Relaxed structures: P6/mmm ScB2(0001) on F-43m InP(111)A

7 cells of ScB2(0001) on 4 of InP(111)A, with [1-540] along [10-1]; the film is strained by +0.1% and +0.1% in the plane and +0.1% along its normal. The learned potential PET-MAD placed the film on the substrate, for up to three pairs of terminations. DFT then relaxed up to 6 Å on each side of the interface, with the rest of the substrate held and the rest of the film rigid, and the same atoms of each slab alone.

The interface (56 B, 28 In, 28 P and 28 Sc atoms), relaxed in r2SCAN+rVV10:
140
Lattice="8.3241 0 0 4.162 7.2089 0 0 0 50.4" pbc="T T F"
In 2.091 1.187 6.843
P 10.403 6.005 7.921
P 4.055 2.339 8.138
P 8.444 2.329 8.13
P 6.247 6.134 8.142
In 6.249 3.601 8.654
In 10.407 3.769 9.064
In 8.472 7.127 9.069
In 12.339 7.119 9.066
P 6.243 3.603 11.349
P 2.084 3.61 11.594
P 4.159 7.205 11.593
P 8.328 7.207 11.595
In 2.081 1.202 12.363
In 6.243 1.202 12.363
In 4.162 4.806 12.363
In 8.324 4.806 12.363
P 2.081 1.202 14.911
P 6.243 1.202 14.911
P 4.162 4.806 14.911
P 8.324 4.806 14.911
In 4.162 2.403 15.761
In 8.324 2.403 15.761
In 6.243 6.007 15.761
In 10.405 6.007 15.761
P 4.162 2.403 18.31
P 8.324 2.403 18.31
P 6.243 6.007 18.31
P 10.405 6.007 18.31
In 0 0 19.159
In 4.162 0 19.159
In 2.081 3.604 19.159
In 6.243 3.604 19.159
P 0 0 21.708
P 4.162 0 21.708
P 2.081 3.604 21.708
P 6.243 3.604 21.708
In 2.081 1.202 22.558
In 6.243 1.202 22.558
In 4.162 4.806 22.558
In 8.324 4.806 22.558
P 2.07 1.186 25.13
P 6.303 1.168 25.085
P 8.333 4.767 25.074
P 4.199 4.88 25.139
In 4.2 2.413 25.746
In 6.34 6.002 26.048
In 10.369 5.983 26.002
In 8.328 2.408 26.062
In 4.285 2.53 28.448
In 9.803 5.77 28.717
In 8.413 2.718 28.836
P 7.009 6.124 29.047
P 2.341 1 29.432
P 6.235 1.127 29.474
P 3.951 4.854 29.563
Sc 4.46 0.578 31.307
Sc 8.086 4.74 31.341
Sc 2.163 2.719 31.362
Sc 5.142 3.632 31.435
Sc 5.657 6.705 31.383
Sc 7.537 1.653 31.543
Sc 11.042 5.801 31.5
B 2.73 0.94 33.122
B 0.987 1.29 33.111
B 5.704 1.958 33.134
B 3.921 2.305 33.076
B 8.705 3.025 33.123
B 6.916 3.355 33.101
B 3.335 4.037 33.129
B 9.869 4.385 33.09
B 6.303 5.058 33.081
B 9.252 6.113 33.098
B 7.479 6.445 33.074
B 12.258 7.12 33.105
B 6.281 0.271 33.154
B 4.521 5.393 33.152
Sc 4.515 0.602 34.89
Sc 7.5 1.635 34.891
Sc 2.149 2.666 34.888
Sc 5.113 3.688 34.885
Sc 8.088 4.725 34.879
Sc 11.053 5.752 34.895
Sc 5.709 6.779 34.885
B 6.304 0.26 36.639
B 2.736 0.946 36.639
B 0.952 1.29 36.639
B 5.709 1.976 36.639
B 3.925 2.319 36.639
B 8.682 3.006 36.639
B 6.898 3.349 36.639
B 3.331 4.036 36.639
B 9.871 4.379 36.639
B 6.304 5.066 36.639
B 4.52 5.409 36.639
B 9.277 6.095 36.639
B 7.493 6.439 36.639
B 12.249 7.125 36.639
Sc 4.52 0.603 38.405
Sc 7.493 1.633 38.405
Sc 2.142 2.663 38.405
Sc 5.114 3.692 38.405
Sc 8.087 4.722 38.405
Sc 11.06 5.752 38.405
Sc 5.709 6.782 38.405
B 6.304 0.256 40.157
B 2.738 0.942 40.157
B 0.953 1.286 40.157
B 5.711 1.972 40.157
B 3.926 2.316 40.157
B 8.684 3.002 40.157
B 6.899 3.346 40.157
B 3.332 4.032 40.157
B 9.872 4.376 40.157
B 6.305 5.062 40.157
B 4.521 5.405 40.157
B 9.278 6.091 40.157
B 7.493 6.435 40.157
B 12.251 7.121 40.157
Sc 4.519 0.599 41.964
Sc 7.492 1.629 41.964
Sc 2.14 2.659 41.964
Sc 5.113 3.688 41.964
Sc 8.086 4.718 41.964
Sc 11.059 5.748 41.964
Sc 5.708 6.778 41.964
B 6.303 0.256 43.585
B 2.734 0.94 43.583
B 0.952 1.286 43.585
B 5.707 1.969 43.583
B 3.925 2.316 43.585
B 8.68 2.999 43.583
B 6.897 3.345 43.585
B 3.329 4.029 43.583
B 9.87 4.375 43.585
B 6.302 5.059 43.583
B 4.519 5.405 43.585
B 9.275 6.089 43.583
B 7.492 6.435 43.585
B 12.248 7.119 43.583

The strained slab of P6/mmm ScB2(0001) alone (56 B and 28 Sc atoms), relaxed in r2SCAN+rVV10:
84
Lattice="8.3241 0 0 4.162 7.2089 0 0 0 25.6" pbc="T T F"
Sc 4.531 0.607 6.705
Sc 7.503 1.637 6.705
Sc 2.153 2.666 6.704
Sc 5.126 3.696 6.704
Sc 8.097 4.725 6.705
Sc 11.072 5.756 6.705
Sc 5.721 6.786 6.705
B 6.316 0.259 8.41
B 2.749 0.946 8.412
B 0.965 1.29 8.411
B 5.722 1.976 8.412
B 3.937 2.319 8.41
B 8.694 3.005 8.412
B 6.91 3.349 8.411
B 3.344 4.036 8.412
B 9.883 4.379 8.41
B 6.316 5.066 8.413
B 4.532 5.409 8.411
B 9.289 6.095 8.412
B 7.505 6.439 8.411
B 12.262 7.125 8.412
Sc 4.535 0.606 10.2
Sc 7.507 1.636 10.2
Sc 2.156 2.666 10.2
Sc 5.129 3.696 10.199
Sc 8.102 4.726 10.2
Sc 11.075 5.755 10.199
Sc 5.723 6.786 10.2
B 6.32 0.261 11.951
B 2.752 0.948 11.951
B 0.968 1.291 11.951
B 5.725 1.978 11.951
B 3.941 2.321 11.951
B 8.698 3.008 11.951
B 6.914 3.351 11.951
B 3.347 4.037 11.951
B 9.887 4.381 11.951
B 6.32 5.067 11.951
B 4.536 5.411 11.951
B 9.293 6.097 11.951
B 7.509 6.441 11.951
B 12.265 7.127 11.951
Sc 4.536 0.605 13.717
Sc 7.509 1.635 13.717
Sc 2.158 2.664 13.717
Sc 5.13 3.694 13.717
Sc 8.103 4.724 13.717
Sc 11.076 5.754 13.717
Sc 5.725 6.784 13.717
B 6.32 0.258 15.468
B 2.754 0.944 15.468
B 0.969 1.288 15.468
B 5.727 1.974 15.468
B 3.942 2.318 15.468
B 8.7 3.004 15.468
B 6.915 3.348 15.468
B 3.348 4.034 15.468
B 9.888 4.377 15.468
B 6.321 5.063 15.468
B 4.537 5.407 15.468
B 9.294 6.093 15.468
B 7.509 6.437 15.468
B 12.267 7.123 15.468
Sc 4.535 0.601 17.275
Sc 7.507 1.631 17.275
Sc 2.156 2.66 17.275
Sc 5.129 3.69 17.275
Sc 8.102 4.72 17.275
Sc 11.075 5.75 17.275
Sc 5.724 6.78 17.275
B 6.319 0.258 18.896
B 2.75 0.941 18.894
B 0.968 1.288 18.896
B 5.723 1.971 18.894
B 3.94 2.317 18.896
B 8.696 3.001 18.894
B 6.913 3.347 18.896
B 3.345 4.031 18.894
B 9.886 4.377 18.896
B 6.318 5.061 18.894
B 4.535 5.407 18.896
B 9.291 6.09 18.894
B 7.508 6.437 18.896
B 12.264 7.12 18.894

The interface (56 B, 28 In, 28 P and 28 Sc atoms), relaxed in r2SCAN+rVV10:
140
Lattice="8.3241 0 0 4.162 7.2089 0 0 0 50.4" pbc="T T F"
P 4.209 2.432 7.008
P 8.28 2.431 7.005
P 6.242 5.951 7.005
In 0.385 0.223 8.106
In 3.786 0.215 8.098
In 2.081 3.165 8.105
In 6.245 3.604 8.081
P 6.245 3.603 10.642
P 10.407 3.626 10.615
P 8.344 7.197 10.614
P 12.468 7.197 10.616
In 2.082 1.201 11.481
In 6.243 1.217 11.466
In 4.178 4.798 11.466
In 8.311 4.798 11.465
P 2.081 1.202 14.021
P 6.243 1.202 14.021
P 4.162 4.806 14.021
P 8.324 4.806 14.021
In 4.162 2.403 14.871
In 8.324 2.403 14.871
In 6.243 6.007 14.871
In 10.405 6.007 14.871
P 4.162 2.403 17.42
P 8.324 2.403 17.42
P 6.243 6.007 17.42
P 10.405 6.007 17.42
In 0 0 18.269
In 4.162 0 18.269
In 2.081 3.604 18.269
In 6.243 3.604 18.269
P 0 0 20.818
P 4.162 0 20.818
P 2.081 3.604 20.818
P 6.243 3.604 20.818
In 2.081 1.202 21.668
In 6.243 1.202 21.668
In 4.162 4.806 21.668
In 8.324 4.806 21.668
P 2.081 1.202 24.216
P 6.243 1.202 24.216
P 4.162 4.806 24.216
P 8.324 4.806 24.216
In 4.161 2.402 25.139
In 8.326 2.438 25.055
In 6.273 5.988 25.056
In 10.372 5.99 25.053
P 8.325 2.516 27.603
P 10.306 5.923 27.601
P 6.357 5.958 27.606
P 4.18 2.404 27.72
In 4.159 7.202 27.702
In 4.189 0.026 28.729
In 2.106 3.563 28.74
In 6.229 3.607 28.739
P 4.164 7.204 30.204
B 4.743 0.691 31.101
B 4.165 2.401 31.136
B 2.388 2.746 31.106
B 7.139 3.45 31.09
B 5.346 3.758 31.11
B 10.096 4.448 31.09
B 8.321 4.798 31.092
B 7.751 6.51 31.084
B 6.558 0.338 31.201
B 1.183 1.357 31.2
B 7.737 1.695 31.204
B 4.752 5.502 31.201
B 11.304 5.841 31.202
B 5.931 6.861 31.202
Sc 2.979 1.025 32.803
Sc 5.947 2.058 32.807
Sc 8.916 3.087 32.806
Sc 3.566 4.112 32.809
Sc 6.544 5.149 32.808
Sc 9.512 6.168 32.801
Sc 4.163 7.203 32.968
B 6.531 0.339 34.619
B 4.757 0.681 34.597
B 1.197 1.375 34.619
B 7.727 1.721 34.615
B 4.162 2.397 34.594
B 2.381 2.741 34.6
B 7.134 3.431 34.598
B 5.353 3.769 34.6
B 10.105 4.456 34.599
B 8.326 4.801 34.596
B 4.76 5.477 34.618
B 11.291 5.823 34.617
B 7.733 6.516 34.595
B 5.957 6.859 34.616
Sc 2.974 1.024 36.358
Sc 5.947 2.054 36.358
Sc 8.92 3.084 36.358
Sc 3.568 4.114 36.358
Sc 6.541 5.144 36.358
Sc 9.514 6.173 36.358
Sc 4.163 7.203 36.358
B 6.541 0.338 38.124
B 4.758 0.681 38.124
B 1.19 1.368 38.124
B 7.73 1.711 38.124
B 4.163 2.397 38.124
B 2.379 2.741 38.124
B 7.136 3.427 38.124
B 5.352 3.771 38.124
B 10.109 4.457 38.124
B 8.325 4.8 38.124
B 4.758 5.487 38.124
B 11.298 5.83 38.124
B 7.73 6.517 38.124
B 5.947 6.86 38.124
Sc 2.973 1.026 39.876
Sc 5.946 2.056 39.876
Sc 8.919 3.086 39.876
Sc 3.568 4.116 39.876
Sc 6.541 5.146 39.876
Sc 9.514 6.176 39.876
Sc 4.162 7.205 39.876
B 6.539 0.336 41.662
B 4.755 0.68 41.664
B 1.188 1.366 41.662
B 7.728 1.71 41.664
B 4.16 2.396 41.662
B 2.376 2.74 41.664
B 7.133 3.426 41.662
B 5.349 3.77 41.664
B 10.106 4.455 41.662
B 8.322 4.799 41.664
B 4.755 5.485 41.662
B 11.295 5.829 41.664
B 7.728 6.515 41.662
B 5.944 6.859 41.664
Sc 2.97 1.028 43.37
Sc 5.943 2.057 43.37
Sc 8.916 3.087 43.37
Sc 3.564 4.117 43.37
Sc 6.537 5.147 43.37
Sc 9.51 6.177 43.37
Sc 12.483 7.207 43.37

The strained slab of P6/mmm ScB2(0001) alone (56 B and 28 Sc atoms), relaxed in r2SCAN+rVV10:
84
Lattice="8.3241 0 0 4.162 7.2089 0 0 0 25.6" pbc="T T F"
B 6.542 0.336 6.748
B 4.759 0.675 6.749
B 1.191 1.367 6.748
B 7.731 1.704 6.749
B 4.164 2.396 6.748
B 2.381 2.734 6.748
B 7.138 3.426 6.748
B 5.354 3.764 6.749
B 10.11 4.455 6.748
B 8.327 4.795 6.748
B 4.759 5.485 6.748
B 11.299 5.823 6.749
B 7.731 6.516 6.748
B 5.947 6.854 6.748
Sc 2.975 1.021 8.317
Sc 5.948 2.05 8.317
Sc 8.921 3.08 8.317
Sc 3.57 4.11 8.317
Sc 6.543 5.14 8.317
Sc 9.515 6.17 8.317
Sc 4.164 7.199 8.317
B 6.541 0.334 10.151
B 4.76 0.678 10.151
B 1.19 1.364 10.151
B 7.733 1.707 10.151
B 4.163 2.394 10.151
B 2.382 2.737 10.151
B 7.135 3.424 10.151
B 5.355 3.767 10.151
B 10.108 4.453 10.151
B 8.328 4.797 10.151
B 4.757 5.483 10.151
B 11.301 5.827 10.151
B 7.73 6.513 10.151
B 5.95 6.857 10.151
Sc 2.975 1.021 11.884
Sc 5.948 2.051 11.884
Sc 8.921 3.081 11.884
Sc 3.57 4.11 11.884
Sc 6.543 5.14 11.884
Sc 9.515 6.17 11.884
Sc 4.164 7.2 11.884
B 6.543 0.334 13.65
B 4.759 0.678 13.65
B 1.191 1.364 13.65
B 7.732 1.707 13.65
B 4.164 2.394 13.65
B 2.381 2.737 13.65
B 7.137 3.424 13.65
B 5.353 3.767 13.65
B 10.11 4.454 13.65
B 8.326 4.797 13.65
B 4.759 5.484 13.65
B 11.299 5.827 13.65
B 7.732 6.513 13.65
B 5.948 6.857 13.65
Sc 2.975 1.023 15.403
Sc 5.947 2.053 15.403
Sc 8.92 3.083 15.403
Sc 3.569 4.113 15.403
Sc 6.542 5.143 15.403
Sc 9.515 6.172 15.403
Sc 4.164 7.202 15.403
B 6.54 0.333 17.188
B 4.756 0.677 17.19
B 1.189 1.363 17.188
B 7.729 1.706 17.19
B 4.162 2.392 17.188
B 2.378 2.736 17.19
B 7.134 3.422 17.188
B 5.351 3.766 17.19
B 10.107 4.452 17.188
B 8.323 4.796 17.19
B 4.756 5.482 17.188
B 11.296 5.826 17.19
B 7.729 6.512 17.188
B 5.945 6.856 17.19
Sc 2.971 1.024 18.896
Sc 5.944 2.054 18.896
Sc 8.917 3.084 18.896
Sc 3.566 4.114 18.896
Sc 6.538 5.143 18.896
Sc 9.511 6.173 18.896
Sc 4.16 7.203 18.896

The interface (56 B, 28 In, 28 P and 28 Sc atoms), relaxed in r2SCAN+rVV10:
140
Lattice="8.3241 0 0 4.162 7.2089 0 0 0 50.4" pbc="T T F"
P 8.28 2.431 6.847
P 6.242 5.951 6.847
P 4.209 2.432 6.851
In 0.385 0.223 7.948
In 3.786 0.215 7.941
In 2.081 3.165 7.947
In 6.245 3.604 7.923
P 6.245 3.603 10.485
P 10.407 3.626 10.458
P 8.344 7.197 10.457
P 12.468 7.197 10.458
In 2.082 1.201 11.323
In 6.243 1.217 11.308
In 4.178 4.798 11.308
In 8.311 4.798 11.308
P 2.081 1.202 13.864
P 6.243 1.202 13.864
P 4.162 4.806 13.864
P 8.324 4.806 13.864
In 4.162 2.403 14.713
In 8.324 2.403 14.713
In 6.243 6.007 14.713
In 10.405 6.007 14.713
P 4.162 2.403 17.262
P 8.324 2.403 17.262
P 6.243 6.007 17.262
P 10.405 6.007 17.262
In 0 0 18.112
In 4.162 0 18.112
In 2.081 3.604 18.112
In 6.243 3.604 18.112
P 0 0 20.66
P 4.162 0 20.66
P 2.081 3.604 20.66
P 6.243 3.604 20.66
In 2.081 1.202 21.51
In 6.243 1.202 21.51
In 4.162 4.806 21.51
In 8.324 4.806 21.51
P 2.081 1.202 24.059
P 6.243 1.202 24.059
P 4.162 4.806 24.059
P 8.324 4.806 24.059
In 8.336 2.431 24.867
In 6.251 5.997 24.925
In 10.386 5.985 24.863
In 4.158 2.395 24.988
P 8.403 2.543 27.384
P 10.32 5.833 27.382
P 6.222 5.918 27.509
P 4.236 2.261 27.578
In 8.261 0.027 27.798
In 2.21 3.503 28.551
In 6.276 3.526 28.611
In 8.312 7.031 28.583
P 6.94 0.784 29.824
Sc 3.221 1.355 31.334
Sc 3.776 4.431 31.349
Sc 6.785 5.464 31.318
Sc 9.096 3.353 31.376
Sc 9.744 6.481 31.4
Sc 0.273 0.294 31.508
Sc 6.172 2.389 31.491
B 4.982 0.982 33.093
B 1.434 1.686 33.088
B 7.96 2.02 33.127
B 4.371 2.72 33.076
B 2.605 3.054 33.085
B 7.358 3.75 33.096
B 5.572 4.092 33.111
B 10.334 4.754 33.058
B 8.545 5.108 33.066
B 4.995 5.781 33.081
B 11.527 6.131 33.108
B 7.958 6.825 33.086
B 6.201 7.166 33.1
B 6.767 0.639 33.158
Sc 0.237 0.299 34.873
Sc 3.205 1.335 34.867
Sc 6.169 2.362 34.88
Sc 9.145 3.393 34.871
Sc 3.793 4.424 34.866
Sc 6.772 5.454 34.874
Sc 9.743 6.479 34.879
B 6.77 0.646 36.628
B 4.986 0.989 36.628
B 1.419 1.676 36.628
B 7.959 2.019 36.628
B 4.391 2.705 36.628
B 2.608 3.049 36.628
B 7.364 3.735 36.628
B 5.581 4.079 36.628
B 10.337 4.765 36.628
B 8.554 5.108 36.628
B 4.986 5.795 36.628
B 11.526 6.138 36.628
B 7.959 6.825 36.628
B 6.175 7.168 36.628
Sc 0.229 0.302 38.394
Sc 3.202 1.332 38.394
Sc 6.175 2.362 38.394
Sc 9.148 3.392 38.394
Sc 3.797 4.422 38.394
Sc 6.77 5.452 38.394
Sc 9.743 6.482 38.394
B 6.771 0.642 40.146
B 4.987 0.986 40.146
B 1.42 1.672 40.146
B 7.96 2.016 40.146
B 4.393 2.702 40.146
B 2.608 3.045 40.146
B 7.366 3.731 40.146
B 5.581 4.075 40.146
B 10.339 4.761 40.146
B 8.554 5.105 40.146
B 4.988 5.791 40.146
B 11.527 6.135 40.146
B 7.961 6.821 40.146
B 6.176 7.165 40.146
Sc 0.228 0.299 41.952
Sc 3.201 1.329 41.952
Sc 6.174 2.358 41.952
Sc 9.147 3.388 41.952
Sc 3.796 4.418 41.952
Sc 6.769 5.448 41.952
Sc 9.741 6.478 41.952
B 6.768 0.639 43.572
B 4.985 0.985 43.574
B 1.417 1.669 43.572
B 7.958 2.015 43.574
B 4.39 2.699 43.572
B 2.607 3.045 43.574
B 7.363 3.729 43.572
B 5.58 4.075 43.574
B 10.336 4.758 43.572
B 8.553 5.105 43.574
B 4.984 5.788 43.572
B 11.526 6.135 43.574
B 7.957 6.818 43.572
B 6.174 7.164 43.574
